Relaxed point defects in BaGa4O7 (C2/c)

Each is one defect in a periodic cell, named by the atoms that it adds and removes. Nearby atoms may have rearranged, and its site needn't be the most stable one. Unless it was free, the lattice is the bulk crystal's, which may come from another functional.

F in place of one O atom (Ba8FGa32O55, charge +1), loosely relaxed in r2SCAN:
96
Lattice="-1.4555 9.4102 5.6001 -1.4555 -9.4102 5.6001 12.2077 0 5.5943" pbc="T T T"
Ba -0.158 1.744 1.323
Ga 2.105 -0.876 1.607
O 1.044 -0.282 2.98
O 1.479 -4.035 3.512
O 0.817 2.48 3.735
Ga 4.24 -0.611 4.024
O 5.866 0.201 3.956
Ba -0.903 -1.796 4.127
Ga 7.458 -0.616 4.308
Ga 0.404 -5.311 4.411
Ga 1.372 0.863 4.394
Ga 0.431 4.084 4.456
O 3.789 -2.231 4.676
O 3.161 0.673 4.922
O 10.79 -0.366 5.307
O 3.572 -5.027 5.416
O 3.594 4.393 5.423
O 0.32 0.307 5.786
O 7.92 -0.479 6.115
O 0.728 -5.419 6.314
O 0.762 4.032 6.312
O 6.812 2.279 6.548
O 0.088 -2.445 6.555
O 0.105 6.92 6.556
Ga 9.671 -0.778 6.705
O 5.129 -0.24 6.743
Ga 2.558 -5.613 6.815
Ga 3.511 0.585 6.809
Ga 2.566 3.829 6.833
Ba -1.637 1.801 6.943
Ba 4.807 -2.907 7.07
Ga 6.72 0.569 7.111
Ba 4.837 6.506 7.086
Ga -0.127 -4.062 7.243
Ga 0.64 -0.822 7.205
Ga -0.305 5.308 7.241
Ga 7.177 -5.498 7.295
Ga 7.176 3.875 7.311
O 3.069 -7.219 7.479
O 10.026 -2.394 7.455
O 3.091 2.21 7.467
O 2.428 -0.676 7.731
O 2.436 8.713 7.738
O 8.941 -5.171 7.863
O 8.982 4.159 7.852
O 10.055 0.397 8.089
O 2.802 -4.403 8.189
O 2.873 4.995 8.228
O -0.414 -0.288 8.599
O 6.064 -5.123 8.712
O 6.111 4.282 8.737
O 7.197 0.432 8.913
O 0.028 -4.049 9.099
O 6.108 7.088 9.347
O 6.066 -2.321 9.351
O -0.632 2.477 9.368
Ga 8.945 0.774 9.5
Ga 1.84 -3.842 9.64
Ga 2.786 -0.595 9.616
O 4.413 0.212 9.557
Ga 1.829 5.561 9.62
Ga 9.406 -5.313 9.66
Ga 9.402 4.082 9.697
Ba -2.362 -1.793 9.758
O 11.025 4.89 9.837
Ba 4.086 -6.553 9.882
Ga 5.999 -0.613 9.914
Ba 4.099 2.881 9.882
Ga -0.087 0.858 10.009
O 10.989 -4.5 10.055
Ga 6.426 -3.939 10.077
Ga 6.46 5.478 10.106
O 9.3 -7.003 10.264
O 2.36 -2.224 10.27
O 9.257 2.39 10.273
O 1.703 0.665 10.536
O 8.209 -4.231 10.646
O 8.239 5.2 10.656
O 9.331 -0.39 10.89
O -1.132 0.278 11.4
O 5.355 5.09 11.517
O 5.421 -4.302 11.565
O 6.466 -0.481 11.723
O 5.374 2.295 12.154
Ga 8.224 -0.755 12.298
Ga 8.477 -4.038 12.45
O 3.685 -0.234 12.361
Ga 2.056 0.568 12.419
Ga 8.671 5.319 12.475
F 10.275 -4.765 12.714
Ga 5.273 0.589 12.715
O 10.276 4.498 12.765
O 8.596 -2.384 13.052
O 8.595 0.388 13.7
O 5.739 0.456 14.523
Ga 7.487 0.786 15.109

F in place of one O atom (Ba8FGa32O55, charge -1), loosely relaxed in r2SCAN:
96
Lattice="-1.4555 9.4102 5.6001 -1.4555 -9.4102 5.6001 12.2077 0 5.5943" pbc="T T T"
Ga 1.765 -0.634 1.742
O 3.556 -0.472 2.272
O 0.721 0.045 3.105
O -0.947 -4.425 4.06
Ga 3.996 -0.57 4.104
O -0.862 4.753 4.097
Ga 0.645 -5.285 4.28
O 5.646 0.195 4.28
Ga 7.258 -0.641 4.355
Ga 0.712 3.774 4.359
Ga 1.094 1.233 4.539
O 3.898 -2.286 4.662
O 2.847 0.55 5.063
O 3.998 -5.086 5.3
O 4.009 4.299 5.316
O 10.446 -0.289 5.407
O 0.071 0.44 5.914
O 1.12 -5.152 6.092
O 1.173 4.399 6.125
O 7.576 -0.732 6.236
O 6.964 2.182 6.546
O -0.023 -2.401 6.584
Ga 2.865 -5.491 6.694
Ga 2.88 3.945 6.73
O -1.691 -4.953 6.817
Ga 9.369 -0.879 6.781
O -0.229 7.131 6.755
Ba 5.244 -2.92 6.902
Ga 3.29 0.615 6.877
O -1.673 4.486 6.87
Ba 5.274 6.483 6.899
Ga -0.096 -4.129 7.121
O 4.892 -0.231 7.088
Ba 11.533 1.829 7.07
Ga -0.085 5.36 7.103
Ga 6.532 0.548 7.181
Ga 7.528 3.786 7.213
Ga 0.374 -0.761 7.281
O 3.189 -7.121 7.438
O 9.948 -2.467 7.46
O 3.174 2.313 7.485
O 9.323 3.974 7.736
O 2.131 -0.489 7.87
O 3.249 -4.343 8.1
O 3.296 5.1 8.122
O 9.583 0.321 8.159
O 6.441 4.444 8.528
O 6.462 -5.021 8.552
O -0.738 -0.392 8.705
O 0.393 -4.443 8.899
O 0.408 5.178 8.914
O 6.84 0.582 9.046
O 6.901 -8.772 9.06
O -0.725 2.419 9.296
O 6.272 7.151 9.317
O 6.139 -2.294 9.358
Ga 2.104 -3.985 9.504
Ga 2.158 5.492 9.508
Ga 9.655 -5.278 9.588
Ga 8.621 0.955 9.604
Ba 4.519 -6.542 9.719
Ga 2.555 -0.636 9.686
F 10.874 2.118 9.7
Ba 4.574 2.88 9.715
Ga 9.708 3.9 9.66
Ba 11.073 -1.654 9.806
O 4.164 0.176 9.944
Ga 6.76 -3.891 9.979
Ga 5.785 -0.643 9.988
Ga 6.861 5.532 9.962
Ga -0.382 0.807 10.071
O 9.216 -6.927 10.204
O 2.398 -2.344 10.246
O 8.483 2.654 10.28
O 8.546 -4.052 10.519
O 8.666 5.419 10.479
O 1.371 0.454 10.669
O 9.029 -0.249 10.977
O 5.752 -4.485 11.383
O 5.784 4.987 11.356
O -1.495 0.444 11.483
O 6.185 -0.679 11.859
O 5.458 2.219 12.156
Ga 8.892 -4.137 12.4
Ga 7.995 -0.864 12.366
Ga 8.917 5.324 12.367
Ga 1.854 0.579 12.479
Ba 10.212 1.827 12.559
O 3.465 -0.244 12.718
Ga 5.091 0.572 12.786
Ga 6.072 3.826 12.763
O 8.506 -2.487 13.025
O 7.852 4.052 13.311
O 8.298 0.276 13.79
Ga 7.248 0.846 15.175
Ba 9.491 -1.901 15.465

F in place of one O atom (Ba8FGa32O55, atomic moments summing to 0.7 μB), loosely relaxed in r2SCAN:
96
Lattice="-1.4555 9.4102 5.6001 -1.4555 -9.4102 5.6001 12.2077 0 5.5943" pbc="T T T"
Ba -0.347 1.791 1.395
Ga 1.969 -0.816 1.623
O 3.738 -0.555 2.189
O 0.9 -0.35 3.04
O 0.715 2.421 3.781
Ga 4.14 -0.592 4.037
O 5.767 0.202 4.146
Ba -1.07 -1.821 4.211
Ga 0.444 -5.175 4.376
Ga 7.369 -0.63 4.362
Ga 1.231 0.81 4.445
Ga 0.487 4.106 4.369
O 3.845 -2.257 4.661
O 3.019 0.602 4.981
O 3.578 -5.048 5.327
O 10.631 -0.357 5.343
O 3.725 4.359 5.356
O 0.176 0.296 5.853
O 7.777 -0.59 6.203
O 0.883 4.116 6.205
O 0.1 6.989 6.478
O 0.186 -2.504 6.557
O 6.944 2.252 6.554
Ga 9.557 -0.831 6.751
Ga 3.419 0.605 6.835
Ga 2.656 3.879 6.766
Ga 2.779 -5.592 6.853
O 5.041 -0.2 6.94
F 0.87 -5.808 6.995
Ba 4.976 -2.878 7.015
Ba -1.773 1.817 7.006
Ba 4.979 6.462 7.025
Ga -0.25 5.336 7.105
Ga 7.241 -5.547 7.242
Ga -0.208 -4.139 7.197
Ga 6.663 0.586 7.173
Ga 0.541 -0.848 7.255
Ga 7.318 3.877 7.281
O 3.391 -7.167 7.467
O 9.979 -2.437 7.48
O 3.122 2.266 7.46
O 9.008 -5.308 7.776
O 2.317 -0.592 7.792
O 9.076 4.167 7.84
O 9.905 0.345 8.14
O 3.014 -4.342 8.169
O 2.979 5.038 8.17
O -0.529 -0.297 8.642
O 6.188 -5.06 8.665
O 6.198 4.313 8.668
O 0.114 5.393 8.933
O 0.15 -4.086 9.044
O 7.072 0.54 9.007
O 11.037 -4.492 9.369
O 6.108 -2.28 9.356
O -0.694 2.52 9.409
O 6.11 7.1 9.353
O 11.128 4.936 9.543
Ga 1.875 5.568 9.537
Ga 9.433 -5.312 9.632
Ga 1.938 -3.864 9.579
Ga 2.7 -0.593 9.646
Ga 8.846 0.832 9.554
Ga 9.495 4.145 9.714
Ba -2.508 -1.773 9.78
O 4.315 0.227 9.756
Ba 4.177 2.91 9.838
Ba 4.28 -6.522 9.882
Ga 5.921 -0.598 9.971
Ga -0.207 0.881 10.044
Ga 6.552 -3.897 10.062
Ga 6.54 5.481 10.066
O 9.214 -6.979 10.274
O 2.396 -2.253 10.277
O 9.275 2.443 10.27
O 8.32 -4.156 10.619
O 1.574 0.604 10.59
O 8.3 5.264 10.64
O 9.202 -0.334 10.947
O -1.279 0.363 11.44
O 5.41 5.02 11.443
O 5.485 -4.379 11.476
O 6.349 -0.569 11.804
O 5.368 2.241 12.14
O 10.429 -4.916 12.328
Ga 8.125 -0.812 12.347
O 10.387 4.515 12.27
Ga 2.006 0.558 12.435
Ga 8.777 -4.126 12.471
O 3.599 -0.3 12.539
Ga 8.745 5.277 12.513
Ga 5.183 0.565 12.763
O 8.609 -2.423 13.033
O 8.459 0.355 13.748
O 5.6 0.521 14.599
Ga 7.368 0.813 15.15

One O vacancy (Ba8Ga32O55, charge +2), loosely relaxed in r2SCAN:
95
Lattice="-1.4555 9.4102 5.6001 -1.4555 -9.4102 5.6001 12.2077 0 5.5943" pbc="T T T"
Ba -0.357 1.807 1.397
Ga 1.915 -0.836 1.627
O 3.696 -0.605 2.188
O 0.853 -0.324 3.03
O 0.909 2.482 3.672
Ga 4.1 -0.645 4.029
O -1.021 4.859 4.019
Ba -1.096 -1.832 4.235
O 5.743 0.112 4.193
Ga 0.454 -5.335 4.357
Ga 7.387 -0.644 4.359
Ga 1.252 0.842 4.406
Ga 0.588 4.11 4.367
O 3.773 -2.291 4.671
O 3.03 0.593 4.971
O 3.744 -5.072 5.322
O 10.641 -0.328 5.357
O 3.904 4.338 5.383
O 0.17 0.402 5.821
O 0.85 -5.413 6.219
O 7.795 -0.596 6.197
O 0.965 4.144 6.206
O 0.196 -2.407 6.534
O 6.829 2.222 6.522
O 0.037 6.955 6.519
Ga 2.681 -5.695 6.642
Ga 9.574 -0.832 6.76
Ga 3.429 0.604 6.821
Ga 2.738 3.883 6.768
Ba 4.915 -2.901 6.947
O 5.021 -0.253 6.983
Ba -1.813 1.796 6.998
Ba 5.098 6.52 7.053
Ga 7.277 -5.525 7.228
Ga 0.523 -0.735 7.22
Ga 6.646 0.524 7.161
Ga -0.205 5.296 7.167
Ga 0.71 -3.909 7.312
O 3.201 2.275 7.445
Ga 7.331 3.719 7.355
O 3.188 -7.192 7.469
O 9.991 -2.452 7.471
O 9.049 -5.258 7.791
O 2.293 -0.553 7.792
O 9.162 4 7.778
O 2.569 -4.225 7.912
O 9.912 0.349 8.144
O 3.046 5.081 8.137
O 6.109 -5.077 8.615
O -0.583 -0.344 8.621
O 6.265 4.335 8.675
O 7.063 0.52 8.993
O 0.141 5.263 9.024
O 0.22 -3.998 9.127
O 5.927 -2.268 9.341
O -0.658 2.43 9.333
O 6.246 7.117 9.321
Ga 1.93 5.515 9.524
Ga 9.429 -5.299 9.629
Ga 2.707 -0.569 9.63
Ga 8.838 0.798 9.555
Ga 9.562 4.073 9.637
Ga 2.008 -3.85 9.708
Ba 4.276 -6.701 9.789
Ba -2.53 -1.835 9.755
O 4.287 0.296 9.793
Ba 4.273 2.92 9.807
Ga 6.548 -3.855 9.889
O 11.037 -4.549 9.98
Ga 5.868 -0.568 9.962
Ga -0.259 0.802 10.035
Ga 6.629 5.514 10.072
O 9.126 -6.934 10.318
O 2.636 -2.266 10.255
O 9.23 2.425 10.261
O 8.337 -4.005 10.47
O 1.516 0.526 10.595
O 8.417 5.256 10.573
O 9.165 -0.349 10.967
O -1.332 0.345 11.444
O 5.512 5.084 11.459
O 5.989 -4.221 11.688
O 6.288 -0.546 11.797
O 5.368 2.276 12.149
Ga 7.853 -3.907 12.285
Ga 8.057 -0.736 12.367
Ga 1.931 0.524 12.427
Ga 8.766 5.297 12.427
O 3.556 -0.253 12.604
O 10.384 4.481 12.599
Ga 5.148 0.604 12.77
O 8.373 -2.408 13.06
O 8.415 0.401 13.766
O 5.554 0.585 14.616
Ga 7.331 0.838 15.18

One Ba vacancy (Ba7Ga32O56, charge -2), relaxed in r2SCAN:
95
Lattice="-1.4555 9.4102 5.6001 -1.4555 -9.4102 5.6001 12.2077 0 5.5943" pbc="T T T"
Ga 1.88 -0.788 1.63
O 3.705 -0.539 2.154
O 1.03 -0.588 3.219
O 1.006 2.442 3.675
Ga 4.106 -0.591 3.997
O 5.742 0.201 4.194
O -1.084 4.883 4.229
Ga 0.517 -5.329 4.347
Ga 0.53 4.047 4.259
Ga 7.377 -0.591 4.393
Ga 1.22 0.817 4.381
O 3.924 -2.276 4.618
O 3.022 0.58 4.988
O 3.806 -5.024 5.335
O 3.791 4.376 5.341
O 0.163 0.406 5.84
O 0.927 4.111 6.148
O 0.986 -5.2 6.161
O 7.781 -0.537 6.234
O 0.106 -2.422 6.506
O 0.063 6.958 6.532
O 6.799 2.289 6.577
Ga 2.722 -5.511 6.737
Ga 2.688 3.87 6.719
Ga 9.606 -0.786 6.759
Ga 3.419 0.602 6.813
O -1.819 -4.837 7.003
Ba 5.032 -2.906 6.98
O 5.027 -0.223 7.026
Ba -1.814 1.79 6.996
O -1.819 4.466 7.001
Ba 4.989 6.505 7.009
Ga -0.2 -4.098 7.129
Ga -0.198 5.282 7.112
Ga 0.503 -0.797 7.199
Ga 6.639 0.601 7.187
Ga 7.337 -5.539 7.27
Ga 7.303 3.899 7.254
O 3.229 -7.121 7.411
O 3.173 2.273 7.447
O 9.968 -2.45 7.455
O 9.098 -5.295 7.841
O 2.282 -0.564 7.772
O 9.039 4.215 7.828
O 3.071 -4.36 8.147
O 3.029 5.04 8.117
O 9.911 0.247 8.22
O 6.234 -5.032 8.649
O -0.576 -0.343 8.607
O 6.218 4.387 8.655
O 0.202 -4.098 8.986
O 7.036 0.585 9.031
O 0.203 5.236 8.967
O -0.619 2.433 9.302
O 6.134 -2.262 9.35
O 6.101 7.134 9.372
Ga 1.971 -3.88 9.538
Ga 1.959 5.531 9.528
Ga 2.672 -0.588 9.616
Ga 8.839 0.807 9.556
Ga 9.508 4.082 9.641
Ga 9.494 -5.36 9.728
Ba 4.284 -6.511 9.793
O 11.108 -4.526 9.768
Ba -2.534 -1.808 9.812
Ba 11.111 -1.808 9.777
O 4.286 0.231 9.793
Ba 4.283 2.919 9.795
Ga 5.9 -0.587 9.972
Ga -0.267 0.808 10.034
Ga 6.599 -3.88 10.052
Ga 6.611 5.531 10.061
O 2.437 -2.263 10.238
O 9.014 -6.965 10.311
O 9.19 2.434 10.286
O 8.368 -4.096 10.603
O 1.536 0.585 10.557
O 8.367 5.237 10.621
O 9.003 8.823 10.77
O 9.15 -0.342 10.983
O 5.5 -4.36 11.443
O -1.338 0.245 11.37
O 5.54 5.041 11.471
O 6.293 -0.561 11.816
O 5.397 2.274 12.144
Ga 8.07 -0.793 12.391
Ga 1.934 0.601 12.401
Ga 8.771 -4.095 12.46
Ga 8.769 5.283 12.476
O 3.547 -0.224 12.561
Ga 5.153 0.601 12.776
O 8.468 -2.419 13.082
O 8.41 0.41 13.75
O 5.553 0.576 14.6
Ga 7.353 0.817 15.21

One Ba vacancy (Ba7Ga32O56, charge -1, atomic moments summing to 0.9 μB), loosely relaxed in r2SCAN:
95
Lattice="-1.4555 9.4102 5.6001 -1.4555 -9.4102 5.6001 12.2077 0 5.5943" pbc="T T T"
Ga 1.884 -0.789 1.628
O 3.706 -0.548 2.154
O 1.021 -0.59 3.21
O 1.053 2.443 3.676
Ga 4.107 -0.597 3.997
O 5.741 0.188 4.194
Ga 0.591 4.028 4.308
Ga 0.519 -5.355 4.429
Ga 7.376 -0.596 4.393
Ga 1.232 0.806 4.374
O -1.151 -4.585 4.469
O 3.911 -2.277 4.63
O 3.024 0.572 4.99
O 3.8 -5.03 5.343
O 3.773 4.365 5.352
O 0.155 0.404 5.824
O 0.996 -5.226 6.232
O 7.778 -0.547 6.235
O 0.893 4.11 6.178
O 0.086 -2.408 6.517
O 0.067 6.948 6.537
O 6.785 2.277 6.562
Ga 2.677 3.86 6.733
Ga 2.757 -5.519 6.769
Ga 9.6 -0.788 6.76
Ga 3.42 0.599 6.815
O -1.821 -4.778 7.005
Ba 5.067 -2.894 6.959
O 5.024 -0.227 7.031
Ba -1.818 1.8 6.998
O -1.818 4.503 6.995
Ba 4.96 6.519 7.031
Ga -0.109 -4.063 7.179
Ga 0.504 -0.772 7.2
Ga 6.637 0.593 7.188
Ga 7.268 3.891 7.221
Ga -0.191 5.3 7.183
Ga 7.351 -5.55 7.256
O 3.241 -7.133 7.427
O 9.962 -2.462 7.45
O 3.156 2.267 7.456
O 9.134 -5.3 7.811
O 2.277 -0.563 7.775
O 9.028 4.184 7.758
O 2.975 5.048 8.119
O 3.091 -4.349 8.162
O 9.913 0.236 8.224
O 6.254 -5.046 8.638
O -0.588 -0.323 8.597
O 6.224 4.38 8.647
O 0.219 -4.088 9.019
O 7.038 0.592 9.032
O 0.15 5.254 9.04
O 6.13 -2.25 9.335
O -0.643 2.441 9.319
O 6.116 7.134 9.361
O 11.178 4.824 9.519
Ga 2.007 -3.871 9.561
Ga 2.675 -0.579 9.618
Ga 8.838 0.805 9.553
Ga 9.507 4.054 9.56
Ga 1.94 5.534 9.553
Ga 9.437 -5.383 9.681
Ba 4.286 -6.537 9.794
Ba -2.536 -1.782 9.825
Ba 11.109 -1.785 9.762
O 4.285 0.242 9.793
Ba 4.284 2.912 9.797
Ga 6.564 -3.87 10.028
Ga 5.895 -0.579 9.971
Ga -0.266 0.807 10.036
Ga 6.631 5.535 10.037
O 8.976 -6.967 10.313
O 2.441 -2.25 10.254
O 9.215 2.44 10.27
O 8.421 5.253 10.549
O 8.353 -4.089 10.57
O 1.533 0.592 10.558
O 9.007 8.821 10.778
O 9.161 -0.325 10.991
O 5.48 -4.348 11.428
O -1.341 0.236 11.365
O 5.597 5.048 11.47
O 6.295 -0.562 11.813
O 5.415 2.266 12.134
Ga 8.678 -4.063 12.41
Ga 8.067 -0.771 12.387
Ga 1.935 0.593 12.401
Ga 8.763 5.3 12.405
O 3.548 -0.227 12.558
Ga 5.151 0.599 12.775
O 8.483 -2.407 13.071
O 8.418 0.405 13.763
O 5.549 0.572 14.599
Ga 7.341 0.807 15.213

One interstitial O atom (Ba8Ga32O57, charge -2), loosely relaxed in r2SCAN:
97
Lattice="-1.4555 9.4102 5.6001 -1.4555 -9.4102 5.6001 12.2077 0 5.5943" pbc="T T T"
Ba -0.017 1.694 1.294
O 3.844 -0.335 2.14
O 1.146 -0.277 3.029
O 1.427 -4.092 3.554
O 0.85 2.48 3.749
Ga 4.272 -0.483 3.938
Ba -0.772 -1.882 3.96
O 5.914 0.307 4.081
Ga 7.481 -0.589 4.281
Ga 0.409 -5.354 4.426
Ga 1.415 0.873 4.41
Ga 0.419 4.098 4.42
O 4.019 -2.155 4.544
O 3.215 0.74 4.94
O 10.734 -0.446 5.227
O 3.56 -4.744 5.326
O 3.564 4.399 5.41
O 0.372 0.299 5.804
O 7.954 -0.411 6.08
O 0.771 -5.433 6.32
O 0.741 4.085 6.283
O 0.116 -2.522 6.496
O 6.81 2.344 6.523
Ga 2.616 -5.431 6.711
Ga 9.69 -0.854 6.677
Ga 3.517 0.583 6.812
Ga 2.53 3.827 6.833
O -0.962 7.171 6.769
O 5.15 -0.207 6.892
Ba -1.57 1.832 6.942
Ba 4.833 -2.872 6.972
Ga 6.757 0.63 7.066
Ba 4.625 6.53 7.138
Ga -0.319 -4.135 7.189
Ga 0.646 -0.911 7.166
Ga -0.269 5.517 7.231
O 3.412 -6.99 7.251
Ga 7.224 -5.509 7.312
Ga 7.143 3.957 7.301
Ga 0.616 8.255 7.25
O 9.711 -2.475 7.494
O 2.983 2.164 7.466
O 1.44 6.581 7.484
O 2.456 -0.742 7.697
O 8.986 -5.26 7.885
O 8.909 4.232 7.881
O 10.122 0.335 8.047
O 2.869 -4.364 8.209
O 3.049 4.734 8.341
O -0.394 -0.353 8.561
O 6.111 -5.121 8.726
O 6.087 4.282 8.758
O 7.249 0.442 8.872
O 0.022 -4.023 9.076
O 6.109 -2.324 9.313
Ga 1.824 5.762 9.313
O 6.102 7.096 9.359
Ga 9.014 0.727 9.465
O -0.776 2.353 9.472
Ga 1.817 -3.836 9.611
Ga 2.797 -0.617 9.58
Ga 9.393 -5.353 9.713
O 4.415 0.207 9.65
Ga 9.391 4.071 9.69
Ba 4.074 -6.469 9.833
Ba -2.392 -1.852 9.766
Ga 6.032 -0.608 9.849
O 11.004 4.892 9.838
O 10.989 -4.529 9.947
Ba 3.969 2.897 9.948
Ga -0.107 0.743 10.015
Ga 6.442 -3.924 10.106
Ga 6.469 5.475 10.115
O 9.336 2.352 10.226
O 9.293 -7.064 10.281
O 2.345 -2.221 10.271
O 1.722 0.687 10.459
O 8.185 -4.292 10.695
O 8.23 5.149 10.694
O 9.384 -0.443 10.848
O -1.079 0.023 11.375
O 5.307 -4.275 11.518
O 5.376 5.08 11.537
O 6.512 -0.467 11.661
O 5.444 2.294 12.131
Ga 8.268 -0.805 12.259
Ga 2.082 0.69 12.344
O 3.673 -0.213 12.43
Ga 8.678 -4.145 12.503
Ga 8.731 5.285 12.521
Ga 5.296 0.578 12.646
O 10.283 -4.984 12.693
O 10.335 4.468 12.722
O 8.56 -2.426 13.032
O 8.619 0.372 13.654
O 5.765 0.429 14.453
Ga 7.499 0.76 15.064

One interstitial O atom (Ba8Ga32O57, charge -1, atomic moments summing to 0.9 μB), loosely relaxed in r2SCAN:
97
Lattice="-1.4555 9.4102 5.6001 -1.4555 -9.4102 5.6001 12.2077 0 5.5943" pbc="T T T"
Ba -0.057 1.719 1.306
O 3.88 -0.388 2.149
O 1.141 -0.274 3.027
O 1.423 -4.134 3.536
O 0.846 2.479 3.744
Ba -0.79 -1.871 4.01
Ga 4.267 -0.488 3.975
O 5.909 0.291 4.088
Ga 7.488 -0.587 4.284
Ga 0.39 -5.382 4.44
Ga 1.411 0.878 4.416
Ga 0.41 4.095 4.405
O 3.88 -2.141 4.572
O 3.211 0.762 4.946
O 10.772 -0.455 5.246
O 3.559 -4.798 5.339
O 3.574 4.421 5.401
O 0.367 0.281 5.796
O 7.953 -0.435 6.09
O 0.763 -5.443 6.322
O 0.739 4.044 6.279
O 0.137 -2.526 6.507
O 6.824 2.334 6.522
Ga 2.602 -5.46 6.735
Ga 9.691 -0.845 6.677
Ga 3.525 0.619 6.823
Ga 2.541 3.855 6.811
O -0.802 7.104 6.792
O 5.146 -0.2 6.878
Ba -1.589 1.781 6.929
Ba 4.824 -2.862 6.994
Ga 6.758 0.623 7.069
Ba 4.761 6.528 7.088
Ga -0.315 -4.135 7.195
Ga 0.661 -0.911 7.169
Ga -0.318 5.361 7.234
O 3.377 -7.015 7.294
Ga 7.192 -5.499 7.299
Ga 7.16 3.944 7.296
Ga 0.669 8.371 7.256
O 1.325 6.584 7.385
O 9.855 -2.471 7.47
O 3.038 2.222 7.473
O 2.458 -0.695 7.706
O 8.95 -5.247 7.885
O 8.921 4.223 7.88
O 10.12 0.328 8.055
O 2.858 -4.355 8.198
O 2.989 4.874 8.282
O -0.379 -0.36 8.567
O 6.084 -5.093 8.707
O 6.067 4.313 8.72
O 7.246 0.446 8.875
O 0.017 -4.019 9.083
O 6.091 -2.305 9.322
O -0.77 2.349 9.45
Ga 1.783 5.722 9.412
O 6.107 7.103 9.354
Ga 9.008 0.726 9.467
Ga 1.817 -3.819 9.602
Ga 2.798 -0.595 9.587
O 4.411 0.238 9.65
Ga 9.39 -5.36 9.702
Ba -2.358 -1.852 9.722
Ga 9.397 4.065 9.689
Ba 4.084 -6.469 9.844
O 10.987 -4.535 9.949
Ga 6.022 -0.587 9.86
Ba 4.001 2.929 9.918
O 11 4.905 9.882
Ga -0.099 0.751 10.012
Ga 6.448 -3.911 10.09
Ga 6.463 5.479 10.102
O 9.346 2.348 10.223
O 9.309 -7.068 10.274
O 2.347 -2.206 10.262
O 1.719 0.694 10.481
O 8.188 -4.294 10.68
O 8.211 5.125 10.684
O 9.379 -0.446 10.852
O -1.091 0.054 11.373
O 5.331 -4.288 11.508
O 5.358 5.089 11.518
O 6.505 -0.46 11.671
O 5.414 2.304 12.118
Ga 8.255 -0.814 12.256
O 3.688 -0.217 12.438
Ga 2.103 0.684 12.357
Ga 8.675 -4.151 12.486
Ga 8.691 5.25 12.504
O 10.283 -4.976 12.719
Ga 5.302 0.595 12.661
O 10.289 4.413 12.712
O 8.568 -2.434 13.021
O 8.627 0.34 13.665
O 5.773 0.443 14.469
Ga 7.516 0.746 15.076

One interstitial Ba atom (Ba9Ga32O56, charge +2), loosely relaxed in r2SCAN:
97
Lattice="-1.4555 9.4102 5.6001 -1.4555 -9.4102 5.6001 12.2077 0 5.5943" pbc="T T T"
Ba -0.365 -1.799 1.45
Ba -0.353 1.783 1.395
O 1.163 -0.419 2.858
O 0.743 2.329 3.675
Ga 4.177 -0.528 4.047
O 5.741 0.364 4.194
O -1.038 4.923 4.198
Ga 7.303 -0.529 4.337
Ga 1.222 0.698 4.33
Ga 0.508 -5.198 4.369
Ga 0.509 3.971 4.355
O 3.923 -2.208 4.633
O 2.972 0.596 4.962
O 3.823 -4.977 5.349
O 3.777 4.397 5.351
O 10.359 -0.444 5.539
O 0.069 0.132 5.634
O 0.977 -5.151 6.189
O 7.498 -0.532 6.222
O 0.896 3.867 6.211
O 0.54 6.816 6.445
O 6.895 2.365 6.534
Ga 2.73 3.851 6.737
Ga 2.752 -5.413 6.761
Ga 3.356 0.62 6.8
O -0.257 -2.411 6.884
Ga 9.117 -0.887 6.893
Ba 5.096 -2.824 6.985
O 4.958 -0.163 6.987
Ba -1.817 1.877 6.995
Ba 4.922 6.588 7.006
Ga 0.549 -0.794 7.144
Ga 0 5.185 7.141
Ga 0.92 8.53 7.085
Ga -0.21 -4.186 7.224
Ga 6.493 0.747 7.188
Ga 7.264 4.001 7.228
Ga 7.291 -5.556 7.25
O 3.131 -7.049 7.451
O 9.465 -2.604 7.541
O 3.154 2.263 7.484
O 2.29 -0.617 7.734
O 9.036 4.268 7.802
O 2.543 8.866 7.759
O 2.966 5.073 8.094
O 3.048 -4.24 8.156
O 9.831 0.127 8.278
O -0.439 -0.046 8.486
O 6.244 -5.013 8.637
O 6.187 4.431 8.636
O 6.984 0.688 9.021
O 0.21 5.331 8.999
O 0.184 -4.222 9.058
O 6.362 -2.188 9.312
Ba -1.945 -1.953 9.318
O -0.778 2.523 9.398
O 6.099 7.2 9.355
Ga 9.51 -5.448 9.63
Ga 1.957 -3.841 9.572
Ga 2.652 -0.577 9.604
Ga 8.757 0.936 9.568
Ga 9.512 4.212 9.619
Ga 2.001 5.585 9.558
Ba 4.283 -6.413 9.794
O 11.057 -4.492 9.774
O 4.287 0.176 9.794
Ba 4.279 2.907 9.797
Ga 6.609 -3.842 10.018
Ga 5.923 -0.575 9.983
Ga -0.176 0.938 10.016
Ga 6.557 5.581 10.029
O 9.367 2.518 10.181
O 9.287 -7.09 10.316
O 2.214 -2.189 10.277
Ba 10.475 -1.969 10.306
O 8.38 -4.233 10.533
O 1.595 0.689 10.566
O 8.345 5.317 10.586
O 9.007 -0.035 11.109
O -1.252 0.141 11.311
O 5.515 -4.237 11.432
O 5.588 5.071 11.491
O 6.283 -0.618 11.853
O 5.415 2.264 12.106
Ga 8.774 -4.19 12.369
Ga 8.021 -0.792 12.447
Ga 2.088 0.745 12.399
Ga 8.565 5.183 12.441
O 10.388 -5.013 12.586
O 3.623 -0.162 12.606
O 10.387 4.859 12.585
O 8.836 -2.41 12.692
Ga 5.225 0.622 12.793
O 7.669 3.864 13.374
O 8.505 0.124 13.959
O 5.611 0.587 14.632
Ga 7.357 0.682 15.272
